Relaxed structures: CaPt2ZnSi

One point defect at a time was put into CaPt2ZnSi: Si vacancy; Zn vacancy; Pt vacancy (5-fold site). The perfect cell has 30 atoms. Its lattice was held, and the atoms relaxed.

CaPt2ZnSi (P4/nmm), relaxed in r2SCAN:
{"group": "P4/nmm", "origin": 2, "cell": {"a": 4.13, "c": 10.455}, "sites": [["Ca", "2c", 0.25, 0.25, 0.7486], ["Pt", "2a", 0.25, 0.75, 0], ["Pt", "2c", 0.25, 0.25, 0.3493], ["Si", "2c", 0.25, 0.25, 0.1258], ["Zn", "2b", 0.25, 0.75, 0.5]]}

CaPt2ZnSi (P4/nmm), relaxed in r2SCAN+SOC:
{"group": "P4/nmm", "origin": 2, "cell": {"a": 4.113, "c": 10.486}, "sites": [["Ca", "2c", 0.25, 0.25, 0.7479], ["Pt", "2a", 0.25, 0.75, 0], ["Pt", "2c", 0.25, 0.25, 0.3494], ["Si", "2c", 0.25, 0.25, 0.1269], ["Zn", "2b", 0.25, 0.75, 0.5]]}

A neutral Si vacancy in CaPt2ZnSi (P4/nmm), 30-atom cell, relaxed in r2SCAN:
{"group": "Cmm2", "cell": {"a": 5.841, "b": 17.523, "c": 10.455}, "sites": [["Ca", "2a", 0, 0, 0.2525], ["Ca", "2b", 0, 0.5, 0.7523], ["Ca", "4e", 0, 0.1607, 0.7523], ["Ca", "4e", 0, 0.3333, 0.2474], ["Pt", "2a", 0, 0, 0.6299], ["Pt", "2b", 0, 0.5, 0.347], ["Pt", "4c", 0.25, 0.25, 0.0002], ["Pt", "4e", 0, 0.1679, 0.348], ["Pt", "4e", 0, 0.3323, 0.6563], ["Pt", "8f", 0.2478, 0.0824, 0.0027], ["Si", "2b", 0, 0.5, 0.1231], ["Si", "4e", 0, 0.166, 0.1244], ["Si", "4e", 0, 0.3356, 0.8786], ["Zn", "4c", 0.25, 0.25, 0.5031], ["Zn", "8f", 0.2416, 0.4137, 0.498]]}

A neutral Si vacancy in CaPt2ZnSi (P4/nmm), 30-atom cell, relaxed in PBEsol:
{"group": "Cmm2", "cell": {"a": 5.768, "b": 17.303, "c": 10.527}, "sites": [["Ca", "2a", 0, 0, 0.2513], ["Ca", "2b", 0, 0.5, 0.7526], ["Ca", "4e", 0, 0.1615, 0.7515], ["Ca", "4e", 0, 0.3336, 0.2485], ["Pt", "2a", 0, 0, 0.6382], ["Pt", "2b", 0, 0.5, 0.346], ["Pt", "4c", 0.25, 0.25, 0.0004], ["Pt", "4e", 0, 0.1676, 0.3478], ["Pt", "4e", 0, 0.3325, 0.6556], ["Pt", "8f", 0.2463, 0.082, 0.0008], ["Si", "2b", 0, 0.5, 0.1239], ["Si", "4e", 0, 0.1659, 0.1262], ["Si", "4e", 0, 0.3355, 0.8762], ["Zn", "4c", 0.25, 0.25, 0.5024], ["Zn", "8f", 0.2444, 0.4151, 0.499]]}

A neutral Zn vacancy in CaPt2ZnSi (P4/nmm), 30-atom cell, relaxed in r2SCAN:
{"group": "C222", "cell": {"a": 5.841, "b": 17.523, "c": 10.455}, "sites": [["Ca", "4k", 0.25, 0.25, 0.2522], ["Ca", "8l", 0.2464, 0.082, 0.7435], ["Pt", "2a", 0, 0, 0], ["Pt", "2b", 0, 0.5, 0], ["Pt", "4g", 0, 0.167, 0], ["Pt", "4g", 0, 0.3342, 0], ["Pt", "4k", 0.25, 0.25, 0.65], ["Pt", "8l", 0.2456, 0.4157, 0.3485], ["Si", "4k", 0.25, 0.25, 0.8737], ["Si", "8l", 0.2492, 0.083, 0.1262], ["Zn", "2c", 0, 0.5, 0.5], ["Zn", "4h", 0, 0.165, 0.5], ["Zn", "4h", 0, 0.3339, 0.5]]}

A neutral Zn vacancy in CaPt2ZnSi (P4/nmm), 30-atom cell, relaxed in PBEsol:
{"group": "C222", "cell": {"a": 5.768, "b": 17.303, "c": 10.527}, "sites": [["Ca", "4k", 0.25, 0.25, 0.2532], ["Ca", "8l", 0.2477, 0.0823, 0.7434], ["Pt", "2a", 0, 0, 0], ["Pt", "2b", 0, 0.5, 0], ["Pt", "4g", 0, 0.1667, 0], ["Pt", "4g", 0, 0.3338, 0], ["Pt", "4k", 0.25, 0.25, 0.6501], ["Pt", "8l", 0.2478, 0.4165, 0.3487], ["Si", "4k", 0.25, 0.25, 0.8718], ["Si", "8l", 0.2495, 0.0831, 0.1284], ["Zn", "2c", 0, 0.5, 0.5], ["Zn", "4h", 0, 0.1648, 0.5], ["Zn", "4h", 0, 0.3342, 0.5]]}

A neutral Pt vacancy (5-fold site) in CaPt2ZnSi (P4/nmm), 30-atom cell, relaxed in r2SCAN:
{"group": "Cmm2", "cell": {"a": 5.841, "b": 17.523, "c": 10.455}, "sites": [["Ca", "2a", 0, 0, 0.2477], ["Ca", "2b", 0, 0.5, 0.7515], ["Ca", "4e", 0, 0.1662, 0.7483], ["Ca", "4e", 0, 0.3332, 0.2517], ["Pt", "2b", 0, 0.5, 0.3514], ["Pt", "4c", 0.25, 0.25, 0.9977], ["Pt", "4e", 0, 0.1654, 0.3505], ["Pt", "4e", 0, 0.3372, 0.6472], ["Pt", "8f", 0.2493, 0.416, 0.0014], ["Si", "2a", 0, 0, 0.8778], ["Si", "2b", 0, 0.5, 0.1265], ["Si", "4e", 0, 0.1675, 0.1262], ["Si", "4e", 0, 0.3341, 0.8706], ["Zn", "4c", 0.25, 0.25, 0.502], ["Zn", "8f", 0.2425, 0.0807, 0.5]]}

A neutral Pt vacancy (5-fold site) in CaPt2ZnSi (P4/nmm), 30-atom cell, relaxed in PBEsol:
{"group": "Cmm2", "cell": {"a": 5.768, "b": 17.303, "c": 10.527}, "sites": [["Ca", "2a", 0, 0, 0.2484], ["Ca", "2b", 0, 0.5, 0.751], ["Ca", "4e", 0, 0.1662, 0.7476], ["Ca", "4e", 0, 0.3335, 0.2524], ["Pt", "2b", 0, 0.5, 0.3504], ["Pt", "4c", 0.25, 0.25, 0.9983], ["Pt", "4e", 0, 0.1651, 0.3504], ["Pt", "4e", 0, 0.3368, 0.648], ["Pt", "8f", 0.2499, 0.0837, 0.0005], ["Si", "2a", 0, 0, 0.8719], ["Si", "2b", 0, 0.5, 0.1276], ["Si", "4e", 0, 0.1672, 0.1282], ["Si", "4e", 0, 0.3341, 0.8694], ["Zn", "4c", 0.25, 0.25, 0.5017], ["Zn", "8f", 0.2419, 0.0801, 0.5014]]}

A neutral Pt vacancy (5-fold site) in CaPt2ZnSi (P4/nmm), 30-atom cell, relaxed in r2SCAN+SOC:
{"group": "Cmm2", "cell": {"a": 5.817, "b": 17.45, "c": 10.486}, "sites": [["Ca", "2a", 0, 0, 0.2484], ["Ca", "2b", 0, 0.5, 0.751], ["Ca", "4e", 0, 0.1661, 0.7478], ["Ca", "4e", 0, 0.3332, 0.252], ["Pt", "2b", 0, 0.5, 0.3516], ["Pt", "4c", 0.25, 0.25, 0.9976], ["Pt", "4e", 0, 0.1655, 0.3506], ["Pt", "4e", 0, 0.3371, 0.6475], ["Pt", "8f", 0.2494, 0.4161, 0.0015], ["Si", "2a", 0, 0, 0.8762], ["Si", "2b", 0, 0.5, 0.1277], ["Si", "4e", 0, 0.1675, 0.1272], ["Si", "4e", 0, 0.3341, 0.8698], ["Zn", "4c", 0.25, 0.25, 0.5021], ["Zn", "8f", 0.2433, 0.081, 0.4997]]}
